Crystal record: CaTl2O2 (R-3m)

The starting structure is a guess, made by putting other elements into another crystal's structure, and relaxing or resizing it with learned potentials.

Method
r2SCAN+D3(BJ): meta-GGA DFT (VASP), gave the structure
HSE06+D3(BJ): hybrid DFT (VASP), relaxed for itself

Computing times, on virtual CPUs of a shared Intel Xeon server
Method | k-points | One run
r2SCAN+D3(BJ) (VASP) | 8×8×8 | 2.6 min on 1 CPU
OFR2 (VASP) | 8×8×8 | 85 s on 1 CPU
r2SCAN+rVV10 (VASP) | 8×8×8 | 3.6 min on 2 CPUs
HSEsol (VASP) | 5×5×5 | 8.4 min on 8 CPUs
HSE06+D3(BJ) (VASP) | 5×5×5 | 5.9 min on 16 CPUs
One run is the wall time to compute the 5-atom cell from scratch, at fixed geometry with those k-points, plus any analysis of its bands, orbitals and charges, which differs between methods. Semilocal runs correct the energies, forces and stresses of HSE06+D3(BJ) (VASP) for a coarse k-mesh, and a single run's time leaves them out.

Spin-orbit coupling is left out of the properties listed below, though the crystal holds Tl. For the thermal conductivity, force constants were fitted to randomly displaced supercells, with k-meshes of their own, for the phonons' Boltzmann equation with three-phonon, four-phonon and isotope scattering. The crystal is perfect, ordered and at its 0 K volume, and conduction and scattering by electrons are left out. With r2SCAN or PBEsol, half of about 90 measured crystals came within a fifth and nine in ten within a factor of 2, not counting the softest and most anharmonic, for which no value is given. Heat that tunnels between modes is added, by Wigner's formula. Where no program gave Born charges under r2SCAN, PBEsol's were used, which in eleven tests changed a value by up to 4%. In about ten layered crystals, r2SCAN with dispersion was typically 40% too high along the layers, and 0.8 to 2.2 times the measured value across them. A learned potential lacks long-range dipole forces, and is typically 10 to 25% from DFT. HSE06+D3(BJ) (VASP): In tests on layered crystals, this functional made a layer's own lattice about 1% too small, and put the layers about 3% too close. The HSE06+D3(BJ) k-mesh is coarse, which can put its gap about 0.05 eV off.

Properties
Property | r2SCAN+D3(BJ) | HSE06+D3(BJ)
Band gap (eV) | 2.03 | 2.29
Formation energy (eV/atom) | −1.767 | −1.616
Volume per atom (Å³) | 19.05 | 18.25
Mean lattice thermal conductivity at 300 K (W/(m K)) | 3.96 | n/a

In r2SCAN+D3(BJ) the gap is nearly direct; the valence edge is mainly O p and Tl s; the conduction edge is mainly Tl p and O p.

Stability
At 0 K, r2SCAN+D3(BJ) finds no imaginary vibration at the zone centre.

Structure
The crystal is trigonal (R-3m). Its primitive cell in POSCAR format:
CaTl2O2
1.0
-3.4615 0 0
1.7308 -2.9978 0
1.7308 0.9993 9.1767
O Ca Tl
2 1 2
Direct
0.761 0.3805 0.1416
0.239 0.6195 0.8584
0 0 0
0.4575 0.2288 0.6863
0.5425 0.7712 0.3137